Relaxed structures: amorphous SiO2/HfO2 with an oxide layer of 75% Ce and 25% Zr

Each slab has the added oxide between SiO2 below and HfO2 above. Learned potentials melted, quenched and relaxed it. DFT then relaxed only its middle, for up to 12 steps.

A slab (Ce6Hf24O112Si24Zr2), relaxed in r2SCAN:
168
Lattice="10.5 0 0 0 10.5 0 0 0 29" pbc="T T F"
O 1.396 0.926 5.02
O 4.021 1.155 5.061
O 2.792 8.955 5.066
O 6.609 2.054 5.215
O 0.823 3.657 5.325
Si 2.76 0.124 5.48
O 9.337 1.757 5.467
O 4.261 6.503 5.517
O 4.731 3.863 5.59
Si 0.438 2.083 5.71
Si 5.057 2.26 5.748
O 1.676 6.366 5.914
Si 2.963 7.455 5.897
O 9.622 5.495 6.126
Si 7.914 2.068 6.22
Si 0.707 5.04 6.264
Si 5.08 5.308 6.315
O 6.716 5.609 6.328
O 8.079 3.522 6.924
Si 8.201 5.135 6.897
O 2.84 0.066 7.099
O 0.707 1.94 7.292
O 7.493 1.018 7.411
O 5.08 1.998 7.361
O 3.342 8.028 7.374
O 5.368 9.921 7.674
O 1.086 4.467 7.776
O 4.499 5.243 7.844
Si 3.788 9.513 7.867
Si 6.01 0.874 8.09
O 8.447 5.785 8.354
Si 0.792 3.009 8.495
O 9.728 3.129 8.991
O 10.089 7.752 9.304
Si 4.312 5.503 9.46
O 3.541 9.496 9.471
Si 9.201 6.418 9.633
O 6.11 1.149 9.662
O 1.535 2.238 9.711
O 0.043 10.488 9.74
O 3.576 6.884 9.846
O 3.482 4.3 10.212
O 5.779 5.492 10.193
Si 0.114 8.94 10.332
O 9.977 5.213 10.445
Si 9.35 3.694 10.457
Si 3.186 8.309 10.546
O 7.21 9.421 10.463
Si 0.533 1.308 10.626
O 8.045 6.925 10.643
O 7.789 3.858 10.81
O 1.575 8.448 10.776
Si 6.652 0.369 10.977
O 10.048 2.487 11.343
Si 6.492 4.644 11.366
Si 7.997 8.346 11.398
O 9.538 8.905 11.591
Si 3.71 3.675 11.711
O 7.777 1.156 11.834
O 5.385 3.491 11.813
O 0.922 0.517 11.968
O 3.113 2.229 12.021
O 3.909 8.503 11.965
O 5.478 0.22 12.069
O 6.844 5.356 12.775
O 7.26 8.19 12.797
O 3.247 4.654 12.914
Ce 2.484 0.775 13.479
Ce 9.377 0.798 13.471
Ce 5.42 8.974 13.524
Ce 6.274 2.071 13.71
O 8.208 2.5 14.152
O 7.231 0.045 14.328
O 4.579 0.882 14.28
Si 6.281 5.676 14.283
O 5.035 6.723 14.282
O 0.584 1.574 14.388
O 1.092 9.475 14.425
Zr 3.423 5.245 14.8
O 3.601 9.219 14.805
O 5.528 4.336 14.876
O 2.237 6.888 14.921
Si 2.174 8.465 15.123
O 7.457 6.304 15.178
O 9.377 0.317 15.814
O 2.562 1.05 15.773
O 2.725 4.022 16.128
O 5.991 1.589 16.185
Zr 0.796 0.324 16.319
Hf 4.339 0.37 16.318
Hf 7.489 0.169 16.386
O 5.869 9.377 16.425
Si 8.274 6.65 16.535
O 9.03 8.095 16.552
O 1.983 8.967 16.664
O 9.241 5.408 16.852
O 0.79 1.994 17.705
O 7.857 1.721 17.826
O 7.224 6.942 17.829
O 3.994 1.863 17.854
Ce 5.851 3.151 17.962
Ce 9.477 3.492 17.977
Hf 2.45 3.41 18.14
O 0.83 4.609 18.226
O 4.175 4.552 18.21
O 4.089 7.349 18.193
O 4.083 9.879 18.216
O 7.497 4.369 18.285
O 7.668 9.696 18.287
O 0.455 10.007 18.258
O 0.694 7.417 18.379
Hf 5.796 8.489 18.467
Hf 9.488 8.526 18.524
Hf 2.418 8.46 18.649
Hf 7.739 0.715 19.726
O 5.913 1.767 19.701
Hf 7.531 5.816 19.736
Hf 4.11 0.745 19.75
Hf 0.64 0.857 19.769
O 2.387 1.908 19.786
O 9.439 1.899 19.817
Hf 0.646 5.913 19.761
Hf 4.156 5.884 19.757
O 9.189 7.084 19.84
O 5.915 7.096 19.961
O 2.428 4.546 20.133
O 9.408 4.609 20.109
O 2.43 7.051 20.104
O 5.824 9.775 20.134
O 5.849 4.567 20.216
O 2.368 9.848 20.173
O 9.368 9.846 20.213
O 0.624 0.463 21.841
O 4.134 0.463 21.843
O 7.624 0.464 21.844
O 0.629 5.714 21.841
O 4.132 5.712 21.842
O 7.626 5.714 21.842
O 0.629 3.183 22.03
O 4.131 3.182 22.032
O 7.633 3.183 22.034
O 0.625 8.434 22.044
O 4.128 8.434 22.041
O 7.623 8.432 22.043
Hf 2.38 4.297 22.319
Hf 5.881 4.3 22.319
Hf 9.38 4.298 22.32
Hf 2.376 9.545 22.325
Hf 9.373 9.546 22.327
Hf 5.876 9.55 22.33
Hf 0.627 1.71 23.424
Hf 4.128 1.711 23.426
Hf 7.628 1.712 23.428
Hf 0.625 6.957 23.43
Hf 4.127 6.958 23.43
Hf 7.623 6.957 23.431
O 2.377 0.411 23.797
O 5.877 0.415 23.807
O 9.374 0.412 23.8
O 2.377 2.853 23.844
O 5.879 2.858 23.845
O 9.381 2.856 23.85
O 2.376 5.658 23.797
O 5.878 5.66 23.801
O 9.377 5.66 23.799
O 2.376 8.101 23.853
O 5.874 8.104 23.859
O 9.372 8.102 23.855

A slab (Ce6Hf24O112Si24Zr2), relaxed in r2SCAN:
168
Lattice="10.5 0 0 0 10.5 0 0 0 29" pbc="T T F"
O 1.267 0.123 5.019
O 0.49 7.967 5.124
O 6.557 0.323 5.213
O 2.345 2.781 5.191
O 3.813 0.568 5.331
O 9.202 10.196 5.26
O 9.549 5.747 5.512
Si 2.338 1.19 5.649
O 5.148 8.707 5.62
Si 0.176 9.542 5.591
O 1.743 5.409 5.676
O 7.135 4.186 5.837
O 4.388 4.452 5.904
Si 0.481 6.482 5.909
O 7.004 6.656 5.933
Si 5.132 10.328 5.876
Si 2.765 4.144 6.046
Si 7.849 10.387 6.144
Si 8.097 5.47 6.213
Si 6.256 7.944 6.551
Si 5.749 4.013 6.728
O 7.51 8.94 6.815
O 1.971 1.234 7.232
O 0.181 9.492 7.205
O 5.652 2.505 7.282
O 7.8 0.941 7.406
O 5.297 0.058 7.502
O 0.517 6.892 7.483
O 2.685 3.723 7.616
O 8.501 5.274 7.788
O 5.387 7.601 7.882
Si 6.307 1.23 8.053
O 5.978 4.854 8.118
Si 0.326 8.301 8.274
Si 2.272 2.344 8.362
Si 7.356 5.154 8.952
O 1.664 8.787 9.106
O 0.99 2.834 9.255
O 3.371 1.792 9.391
O 9.662 8.031 9.353
Si 5.447 7.229 9.46
O 6.353 1.293 9.637
O 6.881 6.474 9.756
O 7.893 4.083 10.025
O 4.134 6.389 9.96
O 5.605 8.601 10.307
Si 1.105 3.542 10.717
O 1.864 5.01 10.732
Si 1.835 9.101 10.698
Si 9.577 8.434 10.927
Si 3.206 1.471 10.978
Si 2.989 6.2 11.13
O 8.165 9.147 11.113
O 2.774 10.389 11.097
Si 6.187 1.365 11.242
O 0.327 9.435 11.24
O 2.313 7.687 11.338
O 10.096 3.548 11.368
Si 8.423 3.581 11.475
Si 6.608 8.944 11.541
O 4.662 1.871 11.6
O 2.041 2.472 11.579
O 7.472 2.232 11.763
O 9.741 7.153 11.921
O 6.209 10.45 11.994
O 3.64 5.836 12.555
O 6.481 7.861 12.698
O 8.081 4.466 12.759
Si 10.054 6.962 13.499
O 9.8 1.896 13.696
O 0.648 5.856 13.918
O 0.024 8.44 14.13
O 2.749 3.659 14.236
Ce 0.669 3.451 14.347
O 8.632 6.681 14.314
O 7.408 9.801 14.525
Ce 7.196 4.08 14.728
Ce 3.369 5.862 14.671
Zr 6.949 7.945 14.667
Hf 8.603 0.834 14.774
O 2.486 7.953 15.083
O 4.964 4.346 15.211
O 5.049 7.694 15.237
O 7.178 2.006 15.397
Si 1.054 8.655 15.378
O 9.482 4.232 15.534
O 1.478 10.163 15.766
O 1.618 2.236 15.988
O 4.392 1.115 16.095
Ce 3.976 9.53 16.059
Hf 3.569 3.032 16.188
O 9.386 0.771 16.54
O 2.373 4.8 16.508
O 7.248 5.062 16.52
Ce 9.303 6.196 16.564
O 7.739 7.796 16.595
O 0.434 7.974 16.71
Hf 0.659 0.99 17.271
O 5.6 9.516 17.513
Ce 6.618 1.148 17.675
O 5.411 3.095 17.778
O 2.962 9.373 18.063
O 2.937 2.875 18.203
O 0.271 6.078 18.285
O 5.614 6.351 18.332
O 0.275 2.633 18.441
O 7.932 2.842 18.396
Hf 6.701 4.592 18.54
O 8.199 6.245 18.53
Hf 6.858 8.054 18.494
O 7.937 9.862 18.521
Hf 1.63 4.475 18.602
O 2.77 6.357 18.561
Hf 1.448 7.975 18.631
O 0.429 10.048 18.699
O 5.322 1.005 19.447
Hf 4.145 2.725 19.787
Zr 4.006 9.839 19.791
Hf 9.325 2.901 19.862
Hf 4.264 6.367 19.881
O 5.256 8.22 19.895
Hf 9.334 9.695 19.927
O 5.234 4.488 19.983
O 0.009 7.946 20.02
O 0.073 4.498 20.124
Hf 9.516 6.191 20.065
O 2.95 1.05 20.333
O 2.766 4.433 20.274
O 8.009 4.531 20.305
O 8.022 8.028 20.3
O 2.731 8.147 20.323
O 8.775 1.059 20.408
O 1.06 2.789 21.933
O 6.306 2.794 21.938
O 1.051 6.293 21.936
O 6.303 6.288 21.923
O 1.053 9.783 21.938
O 6.306 9.784 21.931
O 3.584 2.787 22.131
O 8.832 2.791 22.126
O 3.577 6.288 22.125
O 8.83 6.291 22.135
O 3.581 9.786 22.126
O 8.831 9.792 22.139
Hf 2.468 1.037 22.417
Hf 7.719 1.041 22.422
Hf 2.467 4.538 22.416
Hf 7.716 4.541 22.416
Hf 2.463 8.038 22.42
Hf 7.718 8.04 22.416
Hf 5.052 2.788 23.521
Hf 10.303 2.79 23.515
Hf 5.053 6.287 23.508
Hf 10.301 6.29 23.523
Hf 5.052 9.785 23.514
Hf 10.304 9.789 23.525
O 1.097 1.04 23.888
O 3.905 1.036 23.944
O 6.345 1.037 23.889
O 9.157 1.046 23.95
O 1.096 4.541 23.888
O 3.905 4.539 23.942
O 6.346 4.545 23.888
O 9.154 4.538 23.945
O 1.095 8.04 23.898
O 3.905 8.038 23.941
O 6.345 8.034 23.884
O 9.153 8.041 23.95

A slab (Ce6Hf24O112Si24Zr2), relaxed in r2SCAN:
168
Lattice="10.5 0 0 0 10.5 0 0 0 30" pbc="T T F"
O 7.506 3.908 5.423
O 5.923 6.235 5.613
O 10.264 2.8 5.701
Si 8.931 3.667 6.209
Si 6.281 4.722 6.184
O 3.517 6.931 6.242
O 1.143 0.468 6.331
O 2.437 2.69 6.337
O 4.933 3.802 6.256
O 5.306 8.948 6.255
O 4.754 1.205 6.549
O 9.44 5.187 6.519
Si 5.055 7.336 6.479
Si 0.943 2.064 6.616
O 1.452 8.335 6.737
Si 3.985 2.627 6.886
O 1.377 5.684 7.062
Si 2.263 7.018 7.245
Si 4.836 10.209 7.213
Si 1.723 9.815 7.316
O 8.547 2.899 7.592
O 3.308 9.922 7.641
O 6.855 5.044 7.674
Si 10.419 5.594 7.741
O 5.298 7.05 8.066
O 0.447 2.175 8.186
O 3.798 2.827 8.49
O 10.167 6.987 8.517
O 5.816 10.239 8.519
Si 6.586 6.3 8.658
O 7.691 7.498 8.723
O 1.031 9.946 8.737
Si 9.658 3 8.771
O 2.628 7.058 8.826
O 10.247 4.505 8.923
Si 9.083 7.524 9.593
Si 3.783 2.365 9.992
Si 5.665 0.179 10.101
O 6.433 5.648 10.112
O 2.706 1.152 10.236
O 5.258 1.74 10.238
O 9.4 2.412 10.213
O 9.571 8.851 10.297
Ce 0.041 0.334 10.389
Si 2.608 6.752 10.435
O 3.276 3.58 10.845
O 8.806 6.463 10.849
O 7.093 10.491 10.806
O 1.203 6.12 10.875
O 4.485 9.899 10.99
O 3.854 5.891 11.161
Si 7.341 5.968 11.42
O 2.844 8.027 11.411
Si 3.067 0.163 11.513
O 1.573 10.083 11.821
Ce 0.073 4.467 11.868
Si 3.801 4.508 12.143
O 7.78 4.539 12.094
O 9.311 0.249 12.171
Si 7.737 0.472 12.24
O 5.268 3.714 12.288
O 6.526 6.989 12.342
O 7.303 1.997 12.576
O 3.45 1.047 12.803
O 0.33 2.569 12.847
Si 6.766 3.475 12.845
Ce 4.483 7.639 12.875
Ce 0.563 7.997 12.929
O 2.382 4.174 12.965
O 10.382 5.811 13.251
O 7.054 10.024 13.368
O 4.278 5.532 13.582
Ce 2.014 2.226 13.969
O 2.641 7.991 14.169
O 6.797 3.891 14.421
O 10.184 8.574 14.395
O 4.747 9.409 14.382
Si 6.193 10.05 14.711
O 1.527 0.191 14.91
O 4.038 2.958 14.951
Zr 5.213 4.755 15.175
O 6.092 1.095 15.323
O 5.759 6.759 15.488
Hf 2.979 9.366 15.592
Si 4.744 1.838 15.926
O 6.842 9.297 15.967
O 9.065 0.797 16.212
O 3.76 0.646 16.299
Hf 0.427 0.557 16.573
O 1.131 2.426 16.566
O 5.327 2.857 17.044
Si 5.194 6.951 16.99
O 1.484 9.228 17.033
O 4.658 5.378 17.135
O 4.154 8.231 17.11
Zr 7.561 0.111 17.25
O 8.606 9.162 18.182
O 5.972 7.21 18.43
Ce 1.288 3.548 18.456
O 7.335 1.82 18.58
O 0.207 0.256 18.672
O 3.129 2.408 18.684
Hf 4.704 3.754 18.719
O 9.819 5.026 18.826
O 9.965 2.512 18.861
O 3.018 4.92 18.909
O 6.231 10.065 18.886
O 6.612 4.598 18.976
Hf 1.467 9.206 19.026
O 3.203 10.259 18.994
Hf 4.692 8.834 19.232
Hf 8.311 3.507 19.321
O 2.727 7.718 19.453
Si 8.816 8.768 19.694
O 10.35 8.086 19.805
O 5.061 2.246 20.246
Hf 6.596 0.967 20.348
Hf 6.464 6.17 20.303
O 8.091 7.44 20.296
Hf 3.201 1.203 20.387
Hf 10.266 1.212 20.448
Hf 9.95 6.143 20.419
Hf 3.167 6.126 20.488
O 1.422 2.332 20.561
O 4.917 7.444 20.704
O 8.552 10.036 20.723
O 4.822 4.901 20.823
O 8.349 2.188 20.852
O 8.306 4.96 20.918
O 1.271 5.342 20.863
O 1.358 10.242 20.913
O 4.833 10.236 20.949
O 3.094 6.123 22.547
O 6.592 6.127 22.546
O 10.098 6.123 22.55
O 3.095 0.875 22.563
O 6.596 0.879 22.563
O 10.096 0.874 22.564
O 3.095 3.593 22.747
O 6.597 3.598 22.75
O 10.099 3.593 22.745
O 3.094 8.848 22.754
O 10.095 8.848 22.754
O 6.596 8.852 22.757
Hf 1.347 4.71 23.029
Hf 4.845 4.709 23.028
Hf 8.349 4.71 23.026
Hf 1.345 9.962 23.046
Hf 4.845 9.962 23.045
Hf 8.347 9.963 23.047
Hf 3.096 2.125 24.145
Hf 6.597 2.127 24.144
Hf 10.098 2.127 24.144
Hf 3.094 7.369 24.136
Hf 6.595 7.37 24.136
Hf 10.095 7.371 24.137
O 1.349 0.828 24.521
O 4.847 0.828 24.52
O 8.347 0.83 24.522
O 1.348 6.074 24.505
O 4.844 6.072 24.504
O 8.344 6.075 24.5
O 1.346 3.272 24.563
O 4.845 3.271 24.561
O 8.349 3.272 24.559
O 1.343 8.515 24.567
O 4.843 8.514 24.565
O 8.346 8.516 24.569

A slab (Ce6Hf24O112Si24Zr2), relaxed in r2SCAN:
168
Lattice="10.5 0 0 0 10.5 0 0 0 29" pbc="T T F"
O 0.204 5.249 5.003
O 2.096 7.242 5.136
O 9.776 2.42 5.257
O 7.37 8.236 5.341
O 7.091 1.838 5.403
O 10 7.893 5.358
O 4.869 7.239 5.472
O 8.949 10.359 5.467
Si 0.604 6.722 5.623
Si 10.411 3.842 5.84
Si 8.625 1.405 5.889
Si 8.78 8.806 5.939
O 4.255 3.054 6.008
Si 3.409 7.758 5.981
O 3.461 9.398 6.005
Si 6.324 7.329 6.194
Si 5.748 2.313 6.29
O 1.421 3.504 6.422
O 7.015 5.874 6.383
O 5.224 0.851 6.812
O 9.135 4.276 6.752
Si 2.862 2.906 6.929
Si 3.783 0.12 7.036
O 2.651 1.291 6.999
O 6.499 3.457 7.162
Si 7.624 4.631 7.207
O 0.657 6.54 7.24
O 8.755 1.414 7.532
O 3.221 7.095 7.459
O 8.639 8.682 7.588
O 6.136 8.044 7.657
Si 1.826 6.92 8.282
O 3.176 3.6 8.388
Si 7.291 8.768 8.547
O 3.758 9.966 8.497
O 7.843 4.937 8.77
O 1.649 8.447 8.819
O 7.026 10.352 8.795
Si 8.05 1.135 8.966
O 1.871 5.709 9.332
O 7.273 2.483 9.626
Si 2.867 9.187 9.578
Si 2.926 4.54 9.685
O 7.328 7.822 9.916
O 9.219 0.851 10.033
Si 7.84 3.989 10.075
O 4.26 5.365 10.213
O 3.756 8.054 10.289
O 10.43 7.804 10.457
O 2.283 10.193 10.707
O 2.559 3.601 10.935
O 9.12 3.623 11.008
O 7.071 5.085 11.059
Si 4.047 6.732 11.156
Si 7.026 6.799 11.166
O 5.534 6.992 11.759
Ce 9.127 1.418 12.075
Si 2.211 0.243 12.229
O 2.849 6.395 12.173
Ce 10.313 8.15 12.188
O 8.468 9.753 12.195
O 8.139 6.933 12.357
O 3.227 1.468 12.472
O 0.629 0.376 12.626
Ce 3.846 3.433 12.62
O 0.221 5.927 12.651
Ce 8.98 4.862 12.988
O 7.331 2.632 13.063
O 2.799 9.564 13.2
O 10.005 2.806 13.524
Si 8.075 9.518 13.746
O 6.52 9.07 13.759
O 1.981 3.543 13.876
Hf 1.897 5.757 13.918
O 3.952 5.106 14.002
O 1.5 7.688 14.284
O 8.549 0.471 14.421
O 9.249 8.651 14.485
Si 6.954 3.067 14.577
Si 2.626 8.808 14.624
O 5.283 3.133 14.721
Si 0.578 3.271 14.669
O 7.663 4.521 14.81
O 4.83 0.252 14.923
O 0.075 4.831 14.932
O 4.139 8.285 14.988
Si 5.468 9.257 14.99
Ce 10.203 0.002 15.739
O 0.66 2.139 15.851
O 7.133 2.074 15.868
O 2.497 5.719 15.94
O 1.936 9.629 15.867
Hf 4.315 4.731 15.976
Hf 4.945 1.625 16.267
O 5.827 5.968 16.253
O 6.422 9.112 16.264
O 3.334 2.89 16.41
Ce 7.702 6.092 17.029
O 8.854 8.046 17.422
O 5.718 3.497 17.509
O 3.47 0.578 17.599
O 8.756 0.574 17.552
O 8.564 4.052 17.65
O 0.883 7.741 17.749
O 0.862 0.49 17.817
O 6.047 0.731 17.833
O 0.954 4.1 17.837
Hf 1.95 5.983 17.85
Hf 1.998 2.277 17.851
Zr 7.507 2.373 17.96
Zr 7.37 9.38 18.028
O 3.639 4.965 18.138
O 3.377 7.536 18.083
Hf 2.242 9.316 18.105
O 6.527 7.539 18.259
Hf 9.972 4.18 19.248
O 8.934 5.979 19.166
Hf 9.965 7.714 19.24
O 3.533 2.431 19.307
Hf 4.888 4.004 19.331
Hf 9.996 0.62 19.37
Hf 4.682 0.671 19.373
Hf 4.924 7.694 19.368
O 8.885 2.353 19.498
O 8.835 9.424 19.601
O 3.609 9.475 19.598
O 0.884 2.305 19.716
O 0.926 5.91 19.743
O 6.171 2.377 19.796
O 5.699 5.813 19.845
O 0.913 9.385 19.762
O 6.089 9.478 19.763
O 4.931 0.631 21.446
O 10.183 0.632 21.445
O 4.931 4.131 21.448
O 10.182 4.13 21.442
O 4.932 7.63 21.444
O 10.181 7.636 21.444
O 2.211 0.635 21.639
O 7.46 0.628 21.645
O 2.21 4.134 21.641
O 7.458 4.128 21.641
O 2.209 7.636 21.637
O 7.459 7.632 21.643
Hf 1.096 2.384 21.927
Hf 6.345 2.378 21.931
Hf 1.096 5.886 21.925
Hf 6.346 5.88 21.93
Hf 1.093 9.385 21.925
Hf 6.345 9.381 21.93
Hf 3.679 0.632 23.031
Hf 8.933 0.63 23.033
Hf 3.682 4.133 23.032
Hf 8.933 4.129 23.028
Hf 3.679 7.634 23.028
Hf 8.932 7.633 23.031
O 4.976 2.381 23.404
O 10.227 2.384 23.401
O 4.978 5.885 23.404
O 10.228 5.885 23.398
O 4.97 9.381 23.398
O 10.223 9.385 23.4
O 2.534 2.385 23.456
O 7.786 2.381 23.458
O 2.536 5.886 23.452
O 7.788 5.88 23.453
O 2.529 9.385 23.455
O 7.781 9.381 23.463

A slab (Ce6Hf24O112Si24Zr2), relaxed in r2SCAN:
168
Lattice="10.5 0 0 0 10.5 0 0 0 29" pbc="T T F"
O 7.592 0.254 5.07
O 5.003 0.852 5.06
O 8.409 8.034 5.075
O 2.281 0.068 5.346
O 10.147 10.115 5.296
O 7.334 5.437 5.447
O 4.732 4.597 5.51
O 6.743 2.852 5.615
Si 8.635 9.6 5.597
Si 6.46 1.243 5.73
O 3.147 2.494 5.813
O 2.041 4.934 5.784
Si 3.574 0.929 5.859
O 9.927 5.965 5.88
Si 8.407 6.592 5.906
Si 6.264 4.363 6.065
Si 3.355 4.049 6.198
Si 0.918 10.482 6.244
Si 0.693 5.272 6.651
O 0.814 1.424 6.967
O 8.428 9.501 7.207
O 3.861 0.274 7.334
O 6.341 0.931 7.323
O 0.218 3.897 7.316
O 7.872 6.981 7.398
O 0.94 9.397 7.448
O 5.873 8.886 7.514
O 6.105 4.55 7.697
O 3.555 4.084 7.824
O 1.153 6.205 7.879
Si 7.405 8.448 7.902
Si 5.293 10.36 7.975
Si 0.314 2.493 8.057
O 9.287 2.164 8.45
Si 4.897 4.13 8.738
Si 0.514 9.265 8.999
O 5.283 2.678 9.266
O 10.336 7.836 9.304
Si 0.604 6.413 9.382
O 9.896 10.33 9.445
O 1.169 2.441 9.487
O 7.5 8.487 9.481
O 5.223 0.176 9.595
Si 9.066 1.179 9.715
O 7.508 1.03 9.882
O 4.687 5.165 9.932
O 9.96 5.324 9.857
O 1.852 9.394 9.902
Si 6.011 1.531 10.121
O 1.747 6.399 10.502
Si 7.181 7.905 10.922
O 5.696 7.286 11.046
O 9.708 1.791 11.073
Si 0.81 2.069 11.066
Si 9.168 5.441 11.256
Si 5.001 5.858 11.345
O 8.163 6.696 11.313
O 8.279 4.108 11.539
Si 1.939 9.671 11.504
O 1.542 0.747 11.637
O 6.122 2.289 11.585
O 7.449 9.158 11.893
O 1.121 3.258 12.124
O 3.394 9.389 12.129
O 5.939 4.876 12.249
Si 6.914 3.557 12.272
O 3.745 6.048 12.325
O 0.902 8.605 12.277
O 10.168 5.792 12.518
Zr 1.701 6.57 12.492
Si 7.014 9.471 13.411
O 6.864 0.54 13.666
O 7.214 3.239 13.808
Si 1.139 3.543 13.751
O 5.668 8.683 13.796
O 1.892 4.986 13.918
O 2.617 7.446 14.129
Hf 3.726 9.209 14.096
O 1.855 10.125 14.33
O 10.122 3.593 14.397
O 8.125 8.786 14.415
Ce 10.41 9.263 14.483
O 1.974 2.462 14.577
Ce 8.742 5.52 14.552
Ce 4.142 5.727 14.75
O 4.121 0.589 14.867
Zr 5.823 1.738 14.863
O 9.77 0.712 15.072
O 4.864 3.807 15.179
O 6.643 6.103 15.206
O 9.931 7.024 15.585
O 4.375 7.983 15.847
Hf 9.162 2.401 15.965
Ce 2.056 0.973 16.066
O 7.03 2.386 16.256
O 8.607 4.428 16.267
Ce 6.802 8.267 16.335
O 0.83 9.195 16.439
O 6.084 10.433 16.415
O 0.409 2.29 17.022
Ce 6.386 4.504 17.045
O 4.569 5.743 17.142
O 3.563 1.72 17.474
Hf 0.09 7.66 17.453
O 8.718 8.842 17.508
O 2.016 6.736 17.728
O 7.575 6.383 17.772
Hf 3.929 7.589 17.787
O 3.245 9.591 17.875
O 8.687 2.241 18.035
Hf 5.166 0.207 18.168
O 5.664 8.561 18.242
O 5.471 2.22 18.874
O 10.446 6.06 18.92
Hf 10.491 2.397 19.023
O 1.533 3.736 19.057
O 0.354 8.984 19.103
O 6.96 0.212 19.207
O 6.972 4.279 19.164
O 1.525 1.084 19.312
Hf 3.28 2.454 19.347
Hf 8.444 5.748 19.432
Hf 8.622 9.509 19.374
Hf 7.375 2.276 19.546
Hf 1.96 5.669 19.509
Hf 2.169 9.662 19.572
O 3.234 7.595 19.828
O 3.884 0.514 20.012
O 9.322 0.834 20.032
O 9.303 3.879 20.026
O 3.705 4.35 19.975
O 8.704 7.654 20.084
O 2.559 2.393 21.625
O 7.808 2.397 21.636
O 2.556 5.897 21.629
O 7.804 5.899 21.642
O 2.555 9.389 21.625
O 7.802 9.392 21.637
O 5.088 2.393 21.826
O 10.335 2.395 21.83
O 5.087 5.893 21.823
O 10.333 5.894 21.829
O 5.084 9.39 21.831
O 10.331 9.39 21.834
Hf 3.974 0.641 22.108
Hf 9.223 0.642 22.119
Hf 3.972 4.142 22.107
Hf 9.22 4.143 22.122
Hf 3.969 7.641 22.11
Hf 9.217 7.643 22.124
Hf 1.313 2.391 23.213
Hf 6.558 2.391 23.219
Hf 1.307 5.891 23.215
Hf 6.552 5.892 23.223
Hf 1.311 9.389 23.215
Hf 6.556 9.39 23.223
O 0.166 0.642 23.642
O 2.606 0.639 23.578
O 5.411 0.643 23.642
O 7.853 0.644 23.59
O 0.165 4.145 23.644
O 2.606 4.138 23.582
O 5.409 4.145 23.639
O 7.852 4.139 23.597
O 0.163 7.639 23.646
O 2.606 7.644 23.589
O 5.409 7.639 23.642
O 7.852 7.646 23.602
